Relaxed point defects in CsGaS2 (C2/c)

Each is one defect in a periodic cell, named by the atoms that it adds and removes. Nearby atoms may have rearranged, and its site needn't be the most stable one. Unless it was free, the lattice is the bulk crystal's, which may come from another functional.

S in place of one Ga atom (Cs12Ga11S25, charge +3), relaxed in r2SCAN+rVV10:
48
Lattice="0 -12.1519 0 0.9951 -6.0759 -10.8312 10.9983 -6.0759 -0.0325" pbc="T T T"
S 9.374 -16.965 -10.387
S 1.899 -16.916 -10.235
S 5.936 -11.046 -10.216
Ga 7.67 -18.297 -9.594
Cs 4.318 -8.02 -9.604
Cs 11.42 -19.726 -9.513
S 11.412 -11.973 -9.503
Cs 7.5 -14.102 -9.378
Ga 4.152 -12.211 -9.389
S 5.887 -17.128 -8.763
S 9.952 -10.803 -8.737
S 2.45 -10.878 -8.588
S 1.075 -7.022 -7.942
S 8.14 -19.591 -7.766
S 4.604 -13.374 -7.483
Ga 6.441 -18.289 -6.875
Cs 10.134 -16.596 -6.859
Ga 2.87 -12.11 -6.715
Ga 10.318 -12.034 -6.706
Cs 6.355 -10.389 -6.645
Cs 3.105 -16.352 -6.543
S 8.706 -13.376 -6.058
S 1.132 -13.392 -5.921
S 4.741 -7.335 -5.919
S 7.036 -17.017 -5.075
S 10.966 -10.935 -4.929
S 3.329 -10.931 -4.805
Cs 8.998 -7.876 -4.33
Cs 5.421 -13.893 -4.079
Ga 1.632 -12.216 -4.06
Ga 9.187 -12.207 -4.092
Ga 5.414 -6.145 -4.074
Cs 1.829 -7.879 -3.819
S 7.495 -10.921 -3.336
S 10.861 -17.013 -3.242
S 3.793 -4.863 -3.076
S 9.685 -13.399 -2.24
S 6.086 -7.335 -2.231
S 2.112 -13.398 -2.102
Cs 7.722 -16.351 -1.602
Cs 4.47 -10.388 -1.504
Ga 0.509 -12.053 -1.443
Ga 7.955 -12.112 -1.435
Ga 4.388 -6.131 -1.274
Cs 0.684 -4.45 -1.291
S 6.217 -13.373 -0.676
S 2.691 -7.431 -0.387
S 9.747 -7.028 -0.195

S in place of one Ga atom (Cs12Ga11S25, charge +1), loosely relaxed in r2SCAN+rVV10:
48
Lattice="0 -12.1519 0 0.9951 -6.0759 -10.8312 10.9983 -6.0759 -0.0325" pbc="T T T"
S 1.843 -16.913 -10.407
S 9.387 -16.948 -10.358
S 5.859 -10.962 -10.253
S 11.479 -12.255 -9.634
Cs 11.366 -19.845 -9.501
Ga 7.686 -18.253 -9.535
Cs 7.626 -13.982 -9.403
Ga 4.12 -12.211 -9.445
Cs 4.079 -7.872 -9.425
S 5.953 -17.041 -8.668
S 10.035 -11.156 -8.716
S 2.41 -10.92 -8.649
S 8.235 -19.508 -7.708
S 4.601 -13.422 -7.573
S 1.222 -7.502 -7.158
Ga 6.551 -18.225 -6.804
Cs 10.237 -16.435 -6.844
Ga 2.901 -12.122 -6.778
Cs 6.501 -10.409 -6.718
Cs 2.932 -16.5 -6.629
Ga 10.503 -12.361 -6.634
S 1.171 -13.387 -5.968
S 8.559 -13.342 -5.985
S 4.9 -7.346 -5.881
S 7.123 -16.986 -4.975
S 3.439 -10.943 -4.891
S 10.775 -10.862 -4.943
Cs 9.042 -7.832 -4.246
Cs 5.437 -13.895 -4.114
Ga 1.704 -12.184 -4.125
Ga 9.063 -12.127 -4.108
Ga 5.463 -6.113 -4.049
Cs 1.861 -7.846 -3.856
S 10.972 -16.933 -3.379
S 7.362 -10.86 -3.269
S 3.8 -4.815 -3.139
S 2.139 -13.372 -2.192
S 9.604 -13.329 -2.239
S 6.041 -7.306 -2.183
Cs 7.78 -16.307 -1.52
Ga 0.47 -12.04 -1.54
Ga 7.888 -12.069 -1.404
Cs 4.32 -10.391 -1.444
Cs 0.611 -4.366 -1.364
Ga 4.335 -6.065 -1.308
S 6.163 -13.338 -0.593
S 9.637 -7.011 -0.61
S 2.627 -7.362 -0.466

S in place of one Ga atom (Cs12Ga11S25, charge +2, atomic moments summing to 0.7 μB), relaxed in r2SCAN+rVV10:
48
Lattice="0 -12.1519 0 0.9951 -6.0759 -10.8312 10.9983 -6.0759 -0.0325" pbc="T T T"
S 9.376 -16.937 -10.362
S 1.884 -17.121 -10.245
S 5.873 -10.978 -10.247
Ga 7.667 -18.248 -9.561
S 11.371 -12.272 -9.594
Cs 11.371 -19.846 -9.51
Cs 4.23 -7.942 -9.514
Cs 7.527 -14.029 -9.387
Ga 4.117 -12.199 -9.439
S 5.909 -17.061 -8.71
S 9.937 -11.126 -8.737
S 2.399 -10.905 -8.649
S 8.186 -19.52 -7.736
S 4.598 -13.372 -7.541
S 1.279 -7.257 -7.386
Cs 10.228 -16.491 -6.866
Ga 6.498 -18.233 -6.838
Ga 2.878 -12.095 -6.764
Cs 6.459 -10.402 -6.693
Cs 3.057 -16.363 -6.57
Ga 10.47 -12.227 -6.647
S 1.145 -13.366 -5.957
S 8.67 -13.385 -5.977
S 4.833 -7.338 -5.891
S 7.085 -16.984 -5.023
S 3.379 -10.914 -4.867
S 10.88 -10.891 -4.905
Cs 9.014 -7.841 -4.305
Cs 5.435 -13.882 -4.107
Ga 1.669 -12.184 -4.101
Ga 9.131 -12.159 -4.084
Ga 5.449 -6.116 -4.059
Cs 1.829 -7.844 -3.862
S 10.932 -16.953 -3.293
S 7.427 -10.88 -3.301
S 3.798 -4.832 -3.12
S 2.129 -13.398 -2.179
S 9.642 -13.348 -2.213
S 6.079 -7.295 -2.199
Cs 7.726 -16.296 -1.566
Ga 0.488 -12.078 -1.496
Cs 4.402 -10.361 -1.499
Ga 7.917 -12.069 -1.409
Ga 4.355 -6.086 -1.298
Cs 0.647 -4.41 -1.33
S 6.173 -13.324 -0.634
S 9.61 -7.026 -0.511
S 2.653 -7.389 -0.448

Cs in place of one S atom (Cs13Ga12S23, charge +1), relaxed in r2SCAN+rVV10:
48
Lattice="0 -12.1519 0 0.9951 -6.0759 -10.8312 10.9983 -6.0759 -0.0325" pbc="T T T"
S 9.27 -16.986 -10.44
S 5.823 -11.031 -10.187
Ga 11.501 -12.461 -9.801
Cs 2.931 -15.995 -9.686
Ga 7.61 -18.306 -9.598
Cs 7.766 -13.927 -9.508
Cs 4.143 -8.008 -9.505
Cs 11.092 -19.671 -9.397
Ga 4.017 -12.205 -9.443
S 10.063 -10.87 -8.893
S 5.922 -17.031 -8.713
S 2.33 -10.925 -8.602
S 8.126 -19.495 -7.712
S 1.129 -7.268 -7.723
S 4.432 -13.515 -7.61
Ga 10.402 -12.059 -6.971
Ga 6.474 -18.203 -6.812
Cs 10.196 -16.412 -6.78
Cs 6.527 -10.415 -6.772
Ga 2.798 -12.153 -6.727
S 8.631 -13.311 -6.171
Cs 2.853 -16.396 -6.132
S 4.793 -7.292 -5.89
S 1.052 -13.315 -5.834
S 7.092 -17.001 -4.975
S 10.785 -10.902 -5.02
S 3.415 -10.985 -4.876
Ga 9.108 -12.223 -4.223
Cs 5.506 -13.923 -4.138
Cs 1.725 -7.874 -4.082
Cs 9.035 -7.825 -4.102
Ga 5.427 -6.118 -4.037
Ga 1.709 -12.203 -3.916
S 7.399 -10.963 -3.368
S 3.831 -4.771 -3.07
S 11.125 -16.987 -2.938
S 9.582 -13.437 -2.336
S 5.969 -7.338 -2.188
S 2.286 -13.472 -2.108
Cs 4.477 -10.439 -1.67
Ga 7.886 -12.166 -1.481
Cs 7.916 -16.537 -1.413
Cs 0.523 -4.38 -1.431
Ga 4.324 -6.055 -1.281
Ga 0.478 -12.39 -1.143
S 9.594 -7.67 -0.689
S 6.173 -13.448 -0.644
S 2.494 -7.238 -0.564

Cs in place of one S atom (Cs13Ga12S23, charge +3), loosely relaxed in r2SCAN+rVV10:
48
Lattice="0 -12.1519 0 0.9951 -6.0759 -10.8312 10.9983 -6.0759 -0.0325" pbc="T T T"
S 9.263 -16.887 -10.404
S 5.857 -11.06 -10.152
Cs 2.769 -16.265 -9.947
Ga 7.571 -18.224 -9.624
Ga 11.034 -12.67 -9.461
Ga 4.039 -12.24 -9.452
Cs 11.108 -19.644 -9.392
Cs 4.297 -8.096 -9.414
Cs 7.497 -14.026 -9.304
S 9.942 -10.888 -8.794
S 5.801 -17.057 -8.735
S 2.339 -10.946 -8.631
S 8.083 -19.475 -7.782
S 1.184 -7.237 -7.695
S 4.398 -13.558 -7.619
Ga 6.445 -18.188 -6.83
Cs 10.206 -16.461 -6.802
Ga 2.817 -12.151 -6.754
Ga 10.452 -11.987 -6.781
Cs 6.55 -10.457 -6.76
Cs 3.005 -16.389 -6.181
S 8.775 -13.317 -6.05
S 1.11 -13.328 -5.78
S 4.845 -7.313 -5.823
S 7.097 -16.934 -5.043
S 3.438 -10.896 -4.925
S 10.926 -10.851 -4.912
Cs 8.919 -7.858 -4.373
Cs 5.571 -13.855 -4.173
Ga 9.215 -12.175 -4.111
Ga 1.788 -12.099 -4.003
Cs 1.794 -7.806 -4.024
Ga 5.496 -6.063 -4.016
S 7.501 -10.894 -3.359
S 10.991 -16.967 -3.087
S 3.885 -4.743 -3.032
S 9.66 -13.361 -2.215
S 6.139 -7.235 -2.159
S 2.298 -13.303 -2.03
Ga 0.284 -12.554 -1.68
Cs 4.616 -10.272 -1.726
Cs 7.794 -16.349 -1.408
Ga 7.917 -12.079 -1.449
Cs 0.674 -4.426 -1.355
Ga 4.404 -6.061 -1.27
S 6.145 -13.321 -0.693
S 9.708 -7.525 -0.59
S 2.617 -7.338 -0.55

Cs in place of one S atom (Cs13Ga12S23, charge -1), loosely relaxed in r2SCAN+rVV10:
48
Lattice="0 -12.1519 0 0.9951 -6.0759 -10.8312 10.9983 -6.0759 -0.0325" pbc="T T T"
S 5.777 -10.773 -10.354
S 9.427 -17.097 -10.323
Cs 3.456 -15.713 -9.664
Cs 8.071 -13.886 -9.599
Ga 4.033 -11.985 -9.555
Cs 3.765 -7.782 -9.598
Ga 7.718 -18.361 -9.475
Cs 11.113 -20.054 -9.408
Ga 11.729 -11.796 -9.39
S 2.263 -10.859 -8.701
S 6.139 -17.004 -8.555
S 9.496 -10.93 -8.565
S 4.644 -13.252 -7.746
S 8.245 -19.556 -7.604
S 0.83 -7.429 -7.437
Ga 2.846 -12.107 -6.876
Cs 10.16 -16.495 -6.812
Ga 10.14 -12.193 -6.829
Cs 6.577 -10.414 -6.759
Ga 6.59 -18.278 -6.714
Cs 2.638 -16.698 -6.34
S 1.193 -13.458 -6.118
S 8.415 -13.464 -5.933
S 4.853 -7.368 -5.908
S 3.394 -10.953 -5.02
S 7.17 -17.115 -4.852
S 10.655 -10.986 -4.886
Cs 5.396 -13.975 -4.209
Ga 1.67 -12.288 -4.154
Ga 9.017 -12.314 -4.082
Cs 1.644 -7.96 -4.035
Ga 5.425 -6.188 -4.042
Cs 9.171 -7.861 -3.904
S 10.958 -17.087 -3.506
S 3.796 -4.804 -3.251
S 7.371 -10.981 -3.207
S 2.344 -13.582 -2.474
S 9.567 -13.492 -2.198
S 5.894 -7.356 -2.128
Cs 4.377 -10.604 -1.801
Cs 8.068 -16.612 -1.362
Ga 7.882 -12.212 -1.356
Ga 4.279 -5.927 -1.361
Cs 0.418 -4.188 -1.413
Ga 0.931 -11.781 -1.25
S 2.396 -6.997 -0.655
S 6.165 -13.464 -0.508
S 10.16 -7.148 -0.432

Cs in place of one S atom (Cs13Ga12S23, charge +2, atomic moments summing to 0.5 μB), relaxed in r2SCAN+rVV10:
48
Lattice="0 -12.1519 0 0.9951 -6.0759 -10.8312 10.9983 -6.0759 -0.0325" pbc="T T T"
S 9.275 -16.951 -10.453
S 5.828 -11.058 -10.165
Cs 2.875 -16.126 -9.784
Ga 11.309 -12.556 -9.715
Ga 7.607 -18.274 -9.615
Cs 4.245 -8.048 -9.453
Cs 11.113 -19.648 -9.39
Cs 7.616 -13.982 -9.435
Ga 4.007 -12.221 -9.436
S 10.036 -10.87 -8.91
S 5.895 -17.035 -8.72
S 2.336 -10.923 -8.584
S 1.165 -7.242 -7.751
S 8.111 -19.49 -7.744
S 4.388 -13.548 -7.611
Ga 10.424 -12.025 -6.942
Ga 6.471 -18.195 -6.818
Cs 10.184 -16.427 -6.794
Cs 6.504 -10.418 -6.76
Ga 2.79 -12.156 -6.712
S 8.677 -13.296 -6.18
Cs 2.912 -16.387 -6.132
S 4.808 -7.289 -5.872
S 1.052 -13.311 -5.778
S 7.1 -16.984 -4.991
S 10.835 -10.894 -5.012
S 3.421 -10.977 -4.858
Cs 5.552 -13.911 -4.165
Ga 9.142 -12.214 -4.219
Cs 8.975 -7.845 -4.216
Cs 1.768 -7.848 -4.055
Ga 5.445 -6.095 -4.03
Ga 1.726 -12.174 -3.908
S 7.437 -10.948 -3.385
S 3.852 -4.754 -3.047
S 11.072 -16.987 -2.929
S 9.599 -13.428 -2.335
S 6.023 -7.303 -2.18
S 2.279 -13.425 -2.035
Cs 4.553 -10.379 -1.684
Ga 7.902 -12.148 -1.49
Cs 7.832 -16.458 -1.425
Cs 0.582 -4.437 -1.43
Ga 0.372 -12.48 -1.305
Ga 4.343 -6.063 -1.274
S 6.168 -13.403 -0.666
S 9.604 -7.682 -0.656
S 2.532 -7.281 -0.554

Ga in place of one S atom (Cs12Ga13S23, charge +1), relaxed in r2SCAN+rVV10:
48
Lattice="0 -12.1519 0 0.9951 -6.0759 -10.8312 10.9983 -6.0759 -0.0325" pbc="T T T"
S 9.149 -16.864 -10.399
Ga 2.704 -16.301 -10.425
S 5.698 -11.249 -10.327
Ga 7.459 -18.202 -9.602
Cs 3.939 -8.055 -9.591
Cs 11.018 -19.79 -9.435
Ga 4.033 -12.513 -9.438
Cs 7.852 -13.853 -9.328
Ga 11.769 -11.562 -9.221
S 5.584 -17.08 -8.841
S 2.318 -11.147 -8.825
S 9.747 -10.716 -8.507
S 8.038 -19.307 -7.7
S 4.614 -13.492 -7.498
S 1.189 -6.966 -7.48
Ga 6.244 -18.178 -6.882
Cs 10.282 -16.411 -6.892
Ga 2.842 -12.189 -6.858
Cs 6.576 -10.425 -6.799
Ga 10.348 -11.975 -6.705
Cs 2.967 -16.344 -6.275
S 1.072 -13.39 -6.057
S 8.741 -13.401 -5.907
S 4.74 -7.449 -5.936
S 3.35 -10.882 -5.093
S 6.771 -16.945 -5.023
S 10.828 -10.821 -4.79
Cs 9.03 -7.767 -4.253
Ga 1.697 -12.215 -4.214
Cs 5.472 -13.868 -4.085
Cs 1.597 -7.931 -4.123
Ga 5.299 -6.262 -4.075
Ga 9.193 -12.196 -4.026
S 11.025 -17.023 -3.363
S 7.445 -10.948 -3.303
S 3.515 -5.224 -3.039
S 2.41 -13.415 -2.419
S 6.085 -7.427 -2.243
S 9.673 -13.349 -2.111
Cs 4.553 -10.497 -1.808
Ga 1.086 -11.798 -1.453
Cs 7.973 -16.537 -1.417
Ga 7.88 -12.131 -1.393
Ga 4.293 -6.42 -1.314
Cs 0.481 -4.143 -1.34
S 6.188 -13.458 -0.599
S 2.577 -7.943 -0.301
S 10.486 -6.763 -0.246

Ga in place of one S atom (Cs12Ga13S23, charge +3), relaxed in r2SCAN+rVV10:
48
Lattice="0 -12.1519 0 0.9951 -6.0759 -10.8312 10.9983 -6.0759 -0.0325" pbc="T T T"
S 5.52 -11.212 -10.369
S 9.535 -17.072 -10.224
Ga 10.92 -12.399 -9.569
Ga 7.763 -18.327 -9.448
Cs 7.538 -14.043 -9.375
Ga 3.86 -12.413 -9.431
Cs 4.231 -8.033 -9.427
Cs 11.28 -20.016 -8.893
S 5.998 -17.094 -8.699
S 9.557 -10.94 -8.657
S 2.268 -11.075 -8.547
S 1.014 -7.232 -7.882
S 8.237 -19.536 -7.578
S 4.5 -13.546 -7.584
Ga 6.561 -18.205 -6.789
Cs 10.225 -16.541 -6.802
Ga 10.325 -12.107 -6.803
Cs 3.003 -16.509 -6.668
Cs 6.58 -10.51 -6.735
Ga 2.928 -12.17 -6.632
S 4.918 -7.377 -5.96
S 8.755 -13.495 -5.916
S 1.292 -13.352 -5.529
S 7.081 -16.994 -4.929
S 10.961 -10.979 -4.95
S 3.665 -10.905 -4.871
Cs 1.969 -7.798 -4.516
Cs 9.037 -7.889 -4.168
Cs 5.469 -13.939 -4.056
Ga 9.361 -12.337 -4.073
Ga 5.41 -6.152 -4.101
Ga 1.919 -11.936 -3.874
S 11.166 -16.534 -3.404
S 3.649 -4.934 -3.228
S 7.737 -11.116 -3.119
S 5.917 -7.389 -2.247
S 9.887 -13.56 -2.072
S 2.246 -12.796 -1.775
Ga 4.132 -6.241 -1.462
Cs 7.563 -16.484 -1.426
Cs 4.703 -10.439 -1.42
Ga 0.43 -11.555 -1.329
Cs 0.635 -4.174 -1.312
Ga 8.103 -12.255 -1.203
Ga 0.478 -9.051 -1.193
S 9.781 -6.956 -0.809
S 2.386 -7.648 -0.581
S 6.341 -13.48 -0.492

Ga in place of one S atom (Cs12Ga13S23, charge +5), loosely relaxed in r2SCAN+rVV10:
48
Lattice="0 -12.1519 0 0.9951 -6.0759 -10.8312 10.9983 -6.0759 -0.0325" pbc="T T T"
S 5.45 -11.176 -10.384
S 9.504 -16.956 -10.237
Ga 10.91 -12.547 -9.575
Ga 7.765 -18.282 -9.45
Cs 7.426 -14.017 -9.305
Ga 3.795 -12.217 -9.32
Cs 4.328 -8.022 -9.339
Cs 11.291 -19.947 -8.915
S 9.655 -10.962 -8.765
S 5.995 -17.09 -8.641
S 2.201 -10.892 -8.481
S 1.019 -7.315 -7.891
S 8.258 -19.533 -7.625
S 4.349 -13.468 -7.552
Ga 6.586 -18.241 -6.762
Ga 10.371 -12.087 -6.847
Cs 6.631 -10.52 -6.839
Cs 3.048 -16.52 -6.672
Cs 10.094 -16.494 -6.732
Ga 2.853 -12.026 -6.593
S 8.732 -13.405 -5.974
S 4.99 -7.474 -5.926
S 1.154 -13.104 -5.451
S 10.993 -10.946 -4.994
S 7.081 -17.066 -4.87
S 3.781 -10.88 -4.805
Cs 1.972 -7.888 -4.729
Cs 8.915 -7.97 -4.267
Ga 9.291 -12.178 -4.177
Cs 5.581 -13.994 -4.112
Ga 5.415 -6.242 -4.065
Ga 2.168 -12.003 -3.818
S 3.58 -5.071 -3.257
S 7.641 -11.032 -3.195
S 0.399 -10.42 -2.754
S 9.726 -13.505 -2.172
S 5.917 -7.427 -2.159
S 2.442 -13.199 -1.868
Ga 0.608 -8.437 -1.597
Ga 0.524 -12.29 -1.479
Ga 4.156 -6.24 -1.457
Cs 7.585 -16.509 -1.372
Cs 4.603 -10.438 -1.334
Cs 0.657 -4.262 -1.321
Ga 7.988 -12.042 -1.225
S 9.725 -7.22 -0.81
S 6.347 -13.406 -0.527
S 2.334 -7.709 -0.455

Ga in place of one S atom (Cs12Ga13S23, charge -1), relaxed in r2SCAN+rVV10:
48
Lattice="0 -12.1519 0 0.9951 -6.0759 -10.8312 10.9983 -6.0759 -0.0325" pbc="T T T"
S 9.384 -17.016 -10.347
S 5.763 -10.935 -10.317
Ga 2.611 -16.546 -10.132
Ga 7.686 -18.309 -9.509
Cs 7.844 -13.902 -9.528
Ga 4.059 -12.253 -9.518
Ga 11.554 -11.907 -9.489
Cs 3.933 -7.861 -9.55
Cs 11.253 -19.991 -9.442
S 5.966 -17.052 -8.695
S 2.339 -10.974 -8.704
S 9.538 -10.905 -8.617
S 8.233 -19.485 -7.625
S 4.611 -13.411 -7.639
S 0.9 -7.308 -7.558
Ga 6.529 -18.21 -6.809
Cs 10.217 -16.454 -6.806
Ga 2.891 -12.139 -6.814
Ga 10.202 -12.114 -6.83
Cs 6.549 -10.41 -6.778
Cs 2.892 -16.437 -6.557
S 1.156 -13.37 -5.996
S 8.5 -13.405 -5.937
S 4.844 -7.333 -5.938
S 7.08 -16.985 -4.962
S 3.438 -10.926 -4.972
S 10.739 -10.914 -4.922
Cs 5.421 -13.905 -4.101
Ga 1.712 -12.197 -4.09
Ga 9.076 -12.215 -4.093
Cs 1.724 -7.837 -4.086
Ga 5.402 -6.113 -4.092
Cs 9.122 -7.803 -3.997
S 11.037 -16.981 -3.329
S 7.383 -10.935 -3.236
S 3.726 -4.816 -3.236
S 2.33 -13.468 -2.339
S 9.611 -13.411 -2.21
S 5.976 -7.275 -2.216
Cs 4.395 -10.381 -1.542
Cs 7.975 -16.539 -1.371
Ga 7.896 -12.158 -1.379
Ga 4.249 -6.012 -1.377
Cs 0.526 -4.273 -1.37
Ga 0.804 -11.951 -1.251
S 2.544 -7.304 -0.6
S 6.203 -13.452 -0.546
S 10.007 -7.243 -0.512

Ga in place of one S atom (Cs12Ga13S23, charge -3), relaxed in r2SCAN+rVV10:
48
Lattice="0 -12.1519 0 0.9951 -6.0759 -10.8312 10.9983 -6.0759 -0.0325" pbc="T T T"
S 9.386 -16.978 -10.341
S 5.788 -10.872 -10.341
Ga 2.417 -16.363 -10.245
Cs 7.944 -13.835 -9.6
Ga 11.667 -11.854 -9.579
Ga 7.702 -18.263 -9.467
Ga 4.097 -12.22 -9.544
Cs 3.886 -7.767 -9.527
Cs 11.171 -19.948 -9.397
S 2.372 -10.964 -8.703
S 6.05 -16.956 -8.615
S 9.512 -10.941 -8.539
S 4.676 -13.388 -7.671
S 8.249 -19.475 -7.601
S 0.844 -7.44 -7.468
Ga 6.579 -18.169 -6.762
Cs 2.828 -16.563 -6.761
Cs 10.208 -16.485 -6.822
Ga 2.929 -12.163 -6.834
Ga 10.186 -12.196 -6.825
Cs 6.567 -10.41 -6.792
S 1.231 -13.448 -6.045
S 8.439 -13.441 -5.89
S 4.889 -7.331 -5.935
S 3.459 -10.966 -4.978
S 7.137 -17.003 -4.878
S 10.718 -10.95 -4.904
Cs 5.36 -13.943 -4.07
Ga 1.711 -12.264 -4.108
Ga 9.036 -12.22 -4.079
Ga 5.425 -6.127 -4.074
Cs 1.69 -7.913 -4.045
Cs 9.166 -7.832 -3.934
S 10.994 -17.051 -3.513
S 3.715 -4.837 -3.303
S 7.321 -10.938 -3.222
S 2.314 -13.521 -2.378
S 9.607 -13.37 -2.182
S 5.972 -7.296 -2.204
Cs 4.24 -10.45 -1.467
Ga 7.881 -12.132 -1.361
Ga 4.268 -5.968 -1.395
Cs 0.571 -4.251 -1.367
Cs 8.181 -16.53 -1.325
Ga 0.714 -11.808 -1.186
S 9.953 -7.305 -0.565
S 2.565 -7.248 -0.626
S 6.21 -13.43 -0.493

Ga in place of one S atom (Cs12Ga13S23, charge +2, atomic moments summing to 0.6 μB), relaxed in r2SCAN+rVV10:
48
Lattice="0 -12.1519 0 0.9951 -6.0759 -10.8312 10.9983 -6.0759 -0.0325" pbc="T T T"
S 9.505 -17.078 -10.313
S 5.649 -11.128 -10.303
Ga 11.269 -12.252 -9.717
Ga 7.749 -18.316 -9.504
Cs 7.674 -13.992 -9.456
Ga 3.948 -12.344 -9.411
Cs 4.241 -8.005 -9.4
Cs 11.273 -19.884 -8.845
S 9.721 -10.896 -8.815
S 6.015 -17.048 -8.705
S 2.342 -10.984 -8.521
S 1.084 -7.185 -7.855
S 8.2 -19.514 -7.611
S 4.528 -13.482 -7.532
Ga 10.348 -12.061 -6.928
Ga 6.536 -18.185 -6.796
Cs 10.226 -16.476 -6.768
Cs 6.592 -10.478 -6.778
Cs 2.987 -16.46 -6.643
Ga 2.933 -12.113 -6.62
S 8.709 -13.401 -6.06
S 4.874 -7.338 -5.94
S 1.239 -13.29 -5.583
S 10.879 -10.9 -5.039
S 7.08 -16.997 -4.925
S 3.61 -10.89 -4.799
Cs 1.866 -7.785 -4.356
Ga 9.237 -12.232 -4.181
Cs 8.995 -7.875 -4.16
Cs 5.489 -13.95 -4.055
Ga 5.396 -6.139 -4.072
Ga 1.929 -12.047 -3.828
S 7.564 -11.039 -3.226
S 3.677 -4.895 -3.182
S 11.195 -16.755 -3.047
S 9.774 -13.481 -2.272
S 5.918 -7.376 -2.226
S 2.337 -13.191 -1.883
Cs 7.672 -16.53 -1.398
Cs 4.549 -10.42 -1.381
Ga 4.177 -6.181 -1.381
Ga 8.048 -12.228 -1.34
Cs 0.624 -4.324 -1.32
Ga 0.463 -12.134 -1.224
Ga 0.287 -9.126 -0.952
S 9.673 -7.371 -0.723
S 6.306 -13.465 -0.548
S 2.446 -7.506 -0.51

Ga in place of one S atom (Cs12Ga13S23, charge -2, atomic moments summing to 0.3 μB), relaxed in r2SCAN+rVV10:
48
Lattice="0 -12.1519 0 0.9951 -6.0759 -10.8312 10.9983 -6.0759 -0.0325" pbc="T T T"
S 9.408 -16.992 -10.346
S 5.788 -10.877 -10.332
Ga 2.454 -16.507 -10.198
Cs 7.868 -13.87 -9.552
Ga 7.724 -18.278 -9.477
Ga 4.093 -12.213 -9.527
Ga 11.605 -11.96 -9.517
Cs 3.918 -7.788 -9.527
Cs 11.246 -19.963 -9.433
S 2.371 -10.954 -8.694
S 6.063 -16.977 -8.635
S 9.534 -10.952 -8.587
S 4.659 -13.386 -7.655
S 8.249 -19.489 -7.608
S 0.859 -7.413 -7.503
Ga 6.568 -18.189 -6.781
Cs 10.217 -16.488 -6.841
Ga 10.194 -12.174 -6.826
Ga 2.919 -12.149 -6.82
Cs 6.559 -10.41 -6.79
Cs 2.88 -16.503 -6.685
S 1.215 -13.426 -6.025
S 8.462 -13.428 -5.907
S 4.871 -7.324 -5.943
S 3.444 -10.943 -4.968
S 7.108 -16.988 -4.919
S 10.734 -10.949 -4.916
Cs 5.377 -13.909 -4.085
Ga 1.697 -12.227 -4.107
Ga 9.052 -12.219 -4.086
Ga 5.412 -6.111 -4.086
Cs 1.709 -7.885 -4.049
Cs 9.134 -7.837 -3.997
S 10.968 -17.036 -3.47
S 3.719 -4.815 -3.276
S 7.344 -10.94 -3.228
S 2.308 -13.456 -2.342
S 9.607 -13.386 -2.196
S 5.972 -7.268 -2.21
Cs 4.304 -10.4 -1.457
Ga 7.892 -12.137 -1.366
Ga 4.264 -5.966 -1.386
Cs 0.556 -4.256 -1.366
Cs 8.069 -16.529 -1.328
Ga 0.705 -11.878 -1.25
S 2.575 -7.253 -0.605
S 9.941 -7.295 -0.553
S 6.214 -13.43 -0.504

Ga in place of one Cs atom (Cs11Ga13S24, charge +2), loosely relaxed in r2SCAN+rVV10:
48
Lattice="0 -12.1519 0 0.9951 -6.0759 -10.8312 10.9983 -6.0759 -0.0325" pbc="T T T"
S 2.263 -17.116 -10.407
S 5.35 -10.999 -10.329
S 9.807 -17.398 -10.092
Ga 3.867 -12.6 -9.672
Cs 7.842 -13.816 -9.565
Ga 7.8 -18.374 -9.484
Ga 11.472 -12.147 -9.549
Cs 3.951 -7.889 -9.403
S 1.898 -11.431 -8.824
S 9.865 -10.743 -8.715
S 6.252 -16.98 -8.645
Ga 10.848 -18.609 -8.297
S 4.518 -13.552 -7.714
S 8.685 -19.38 -7.582
S 0.886 -7.271 -7.603
Cs 6.598 -10.355 -7.049
Cs 2.812 -16.502 -6.858
Ga 2.848 -12.299 -6.901
Ga 10.23 -11.953 -6.832
Ga 6.78 -18.015 -6.71
Cs 10.086 -15.946 -6.332
S 0.889 -13.348 -6.227
S 8.385 -13.069 -6.008
S 5.224 -7.327 -5.98
S 3.313 -10.956 -5.173
S 10.81 -10.852 -4.922
S 7.235 -16.908 -4.82
Ga 1.593 -12.092 -4.206
Cs 1.857 -7.783 -4.182
Cs 5.452 -13.888 -4.063
Ga 9.115 -12.113 -4.061
Ga 5.537 -6.108 -4.046
Cs 9.045 -7.875 -3.941
S 3.753 -4.895 -3.338
S 11.019 -16.941 -3.239
S 7.543 -10.901 -2.901
S 2.178 -13.49 -2.539
S 9.71 -13.56 -2.38
S 6.003 -7.274 -2.152
Cs 4.281 -10.511 -1.499
Cs 0.652 -4.403 -1.474
Ga 0.624 -12.199 -1.413
Ga 4.16 -6.118 -1.448
Cs 8.033 -16.493 -1.273
Ga 8.104 -12.427 -1.327
S 2.499 -7.557 -0.771
S 6.28 -13.501 -0.459
S 9.944 -7.375 -0.527
